Relaxed surfaces of W12S24Mg9I4Cl12O2H2 (P3)

Miller indices refer to the conventional cell with roughly a = 11.0 Å, c = 13.9 Å. A slab's termination, or an adsorbate's site, needn't be the most stable one. Unless it was free, the lattice is the bulk crystal's, which may come from another functional.

A (0001) slab (12 Cl, 2 H, 4 I, 9 Mg, 2 O, 24 S and 12 W atoms), relaxed in r2SCAN with the first 21 atoms held:
65
Lattice="11.0287 0 0 -5.5143 9.5511 0 0 0 25.5488" pbc="T T F"
S 1.84 0 10.496
S 7.352 0.001 10.493
S -0.92 1.593 10.496
S 4.594 1.596 10.485
S 1.839 3.184 10.493
S 7.35 3.181 10.485
S -0.92 4.776 10.494
S 4.599 4.775 10.485
S 1.838 6.366 10.494
S 7.352 6.366 10.493
S -0.918 7.96 10.494
S 4.594 7.958 10.496
I 5.52 0.902 14.223
I 3.535 4.32 14.223
I 7.488 4.329 14.223
Cl -0.002 4.2 14.839
Cl 1.878 7.449 14.839
Cl -1.876 7.452 14.839
Cl 1.776 1.024 14.972
Cl 9.253 1.026 14.972
Cl 5.513 7.501 14.972
S 1.838 0 7.377
S -0.919 1.591 7.377
S 4.593 1.591 7.371
S 1.835 3.183 7.375
S 7.354 3.183 7.371
S -0.919 4.776 7.376
S 4.596 4.778 7.371
S -3.675 6.37 7.375
S 1.838 6.367 7.376
S -0.919 7.959 7.376
S 4.595 7.96 7.377
S 1.84 9.549 7.375
W 3.676 0 8.933
W 9.191 0 8.936
W 0.919 1.591 8.936
W 6.433 1.591 8.929
W -1.838 3.184 8.933
W 3.675 3.185 8.929
W 0.919 4.775 8.935
W 6.435 4.776 8.929
W -1.838 6.368 8.935
W 3.676 6.367 8.933
W -4.596 7.96 8.936
W 0.919 7.959 8.935
Mg 3.786 2.184 16.086
Mg 7.244 2.187 16.086
Mg 5.513 5.18 16.086
Mg -1.683 5.398 16.194
Mg 1.681 5.395 16.194
Mg 0.002 8.31 16.194
Mg 0.001 2.166 16.277
Mg -3.639 8.468 16.277
Mg 3.638 8.469 16.277
O 5.514 3.184 16.857
O 0 6.367 17.038
Cl 3.802 0.028 17.537
Cl 7.228 0.028 17.539
Cl 1.924 3.278 17.539
Cl 9.103 3.279 17.537
Cl 3.638 6.244 17.537
Cl 7.391 6.246 17.539
H 5.514 3.184 17.823
H 0 6.367 18.001
I 0 0 18.217

A (0001) slab (12 Cl, 2 H, 4 I, 9 Mg, 2 O, 24 S and 12 W atoms), relaxed in r2SCAN with the first 23 atoms held:
65
Lattice="11.0287 0 0 -5.5143 9.5511 0 0 0 25.1914" pbc="T T F"
O 5.514 3.184 10.011
O 0 6.367 10.194
Cl 3.8 0.028 10.688
Cl 7.228 0.028 10.684
Cl 1.925 3.277 10.684
Cl 9.105 3.277 10.688
Cl 3.639 6.246 10.688
Cl 7.39 6.245 10.684
H 5.514 3.184 10.977
H 0 6.367 11.159
I 0 0 11.326
S 1.841 0 14.706
S -0.92 1.594 14.706
S 4.594 1.591 14.696
S 1.835 3.183 14.7
S 7.354 3.183 14.696
S -0.919 4.777 14.701
S 4.596 4.777 14.696
S -3.676 6.371 14.7
S 1.837 6.367 14.701
S -0.918 7.959 14.701
S 4.594 7.957 14.706
S 1.841 9.549 14.7
I 5.513 0.901 7.364
I 3.538 4.326 7.364
I 7.492 4.324 7.364
Cl -0.001 4.201 7.986
Cl 1.877 7.45 7.986
Cl -1.876 7.452 7.986
Cl 1.776 1.024 8.126
Cl 9.254 1.026 8.126
Cl 5.513 7.501 8.126
Mg 3.789 2.186 9.233
Mg 7.241 2.188 9.233
Mg 5.514 5.177 9.233
Mg -1.681 5.397 9.345
Mg 1.68 5.397 9.345
Mg 0 8.308 9.345
Mg 0.001 2.174 9.42
Mg -3.632 8.464 9.42
Mg 3.632 8.465 9.42
W 3.678 0.001 16.26
W 9.191 0 16.261
W 0.919 1.592 16.261
W 6.434 1.593 16.257
W -1.84 3.185 16.26
W 3.677 3.183 16.257
W 0.919 4.775 16.26
W 6.432 4.776 16.257
W -1.839 6.368 16.26
W 3.676 6.366 16.26
W -4.595 7.959 16.261
W 0.92 7.959 16.26
S 1.84 0 17.82
S 7.351 0.002 17.818
S -0.92 1.593 17.82
S 4.597 1.593 17.817
S 1.84 3.184 17.818
S 7.351 3.185 17.817
S -0.92 4.776 17.818
S 4.595 4.773 17.817
S 1.838 6.367 17.818
S 7.352 6.366 17.818
S -0.918 7.96 17.818
S 4.595 7.958 17.82
